Relaxed surfaces of KNaHgGe (P21/m)

Miller indices refer to the conventional cell with roughly a = 6.1 Å, b = 6.2 Å, c = 6.4 Å, beta = 104.0°. A slab's termination, or an adsorbate's site, needn't be the most stable one. Unless it was free, the lattice is the bulk crystal's, which may come from another functional.

A (001) slab (6 Ge, 6 Hg, 6 K and 6 Na atoms), relaxed in r2SCAN+rVV10 with the first 12 atoms held:
24
Lattice="5.9707 0 0 0 6.1245 0 0 0 34.1126" pbc="T T F"
Ge 5.479 4.593 12.551
Na 2.6 4.593 13.709
Na 4.635 1.531 14.092
Ge 1.756 1.531 15.249
K 5.859 4.593 15.876
Hg 2.833 0 17.056
Hg 2.833 3.062 17.056
K 5.778 1.531 18.236
Ge 3.91 4.593 18.863
Na 1.031 4.593 20.021
Na 3.067 1.531 20.404
Ge 0.188 1.531 21.561
Na 5.951 1.531 8.231
Ge 3.124 1.531 9.045
K 1.566 4.593 9.42
Hg 4.318 3.068 10.793
Hg 4.318 6.119 10.793
K 1.309 1.531 11.983
K 4.357 4.593 22.13
Hg 1.348 0.006 23.32
Hg 1.348 3.057 23.32
K 4.1 1.531 24.693
Ge 2.543 4.593 25.067
Na 5.686 4.593 25.882

A (100) slab (6 Ge, 6 Hg, 6 K and 6 Na atoms), relaxed in r2SCAN+rVV10:
24
Lattice="6.5038 0 0 0 6.1245 0 0 0 32.4527" pbc="T T F"
K 0.284 4.593 7.779
Ge 3.488 4.593 9.027
Na 2.351 1.531 9.575
Hg 5.089 0.005 10.391
Hg 5.089 3.058 10.391
Na 1.711 4.593 11.508
Ge 0.13 1.531 11.831
K 3.243 1.531 13.109
K 5.478 4.593 13.55
Ge 2.114 4.593 14.76
Na 0.466 1.531 15.189
Hg 3.623 0 16.226
Hg 3.623 3.062 16.226
Na 0.277 4.593 17.264
Ge 5.133 1.531 17.693
K 1.769 1.531 18.902
K 4.004 4.593 19.344
Ge 0.613 4.593 20.622
Na 5.536 1.531 20.945
Hg 2.158 3.067 22.062
Hg 2.158 6.12 22.062
Na 4.896 4.593 22.877
Ge 3.758 1.531 23.426
K 0.458 1.531 24.674

A (010) slab (12 Ge, 12 Hg, 12 K and 12 Na atoms), relaxed in r2SCAN+rVV10 with the first 26 atoms held:
48
Lattice="5.9707 0 0 -2.8331 12.6235 0 0 0 33.9334" pbc="T T F"
Hg 0 0 12.373
Hg 1.569 6.312 12.373
Ge 4.894 1.807 13.904
Na 1.802 2.965 13.904
K 4.514 5.132 13.904
Ge 0.492 8.119 13.904
Na 3.371 9.276 13.904
K 0.112 11.444 13.904
Hg 0 0 15.436
Hg 1.569 6.312 15.436
K 3.026 1.18 16.967
Na -0.233 3.347 16.967
Ge 2.646 4.505 16.967
K -1.376 7.492 16.967
Na 1.335 9.659 16.967
Ge -1.756 10.817 16.967
Hg 0 0 18.498
Hg 1.569 6.312 18.498
Ge 4.894 1.807 20.029
Na 1.802 2.965 20.029
K 4.514 5.132 20.029
Ge 0.492 8.119 20.029
Na 3.371 9.276 20.029
K 0.112 11.444 20.029
Hg 0 0 21.56
Hg 1.569 6.312 21.56
Na -1.496 7.317 7.031
Ge 1.519 8.068 7.49
K -0.226 10.887 7.759
Hg 2.803 9.665 9.04
Hg 1.984 6.158 9.153
K -1.223 7.39 10.727
K 3.028 1.149 10.788
Ge -1.716 10.856 10.88
Na -0.21 3.593 11.041
Ge 2.688 4.452 10.97
Na 1.178 9.695 11.406
Na -0.391 3.383 22.527
Na 1.359 9.905 22.893
Ge -1.714 10.764 22.964
Ge 2.686 4.544 23.053
K -1.374 7.461 23.145
K 3.178 1.078 23.206
Hg -2.418 12.47 24.781
Hg 1.234 3.354 24.894
K 4.176 4.576 26.175
Ge -0.05 1.756 26.443
Na 2.906 1.005 26.902

A (10-1) slab (6 Ge, 6 Hg, 6 K and 6 Na atoms), relaxed in r2SCAN+rVV10:
24
Lattice="6.1245 0 0 0 7.6951 0 0 0 28.8358" pbc="T T F"
K 4.593 5.176 7.655
Na 1.531 2.684 8.162
Hg 0 0.034 9.448
Hg 3.062 0.034 9.448
Ge 4.593 2.16 9.353
Ge 1.531 5.623 9.632
Na 4.593 4.836 11.176
K 1.531 2.679 11.364
K 4.593 0.763 12.647
Na 1.531 6.301 12.701
Ge 4.593 5.517 14.227
Hg 0 3.416 14.418
Hg 3.062 3.416 14.418
Ge 1.531 1.314 14.609
Na 4.593 0.53 16.135
K 1.531 6.068 16.189
K 4.593 4.152 17.472
Na 1.531 1.995 17.66
Ge 4.593 1.208 19.204
Hg 0 6.797 19.387
Hg 3.063 6.797 19.387
Ge 1.531 4.671 19.483
Na 4.593 4.147 20.674
K 1.531 1.655 21.181
